Relaxed crystal structures

Li2La2Co15 (R-3m), relaxed in r2SCAN:
{"group": "R-3m", "cell": {"a": 8.53, "c": 12.136}, "sites": [["Li", "6c", 0, 0, 0.0926], ["La", "6c", 0, 0, 0.3376], ["Co", "9d", 0.5, 0, 0.5], ["Co", "18f", 0.2846, 0, 0], ["Co", "18h", 0.1668, 0.8332, 0.1714]]}
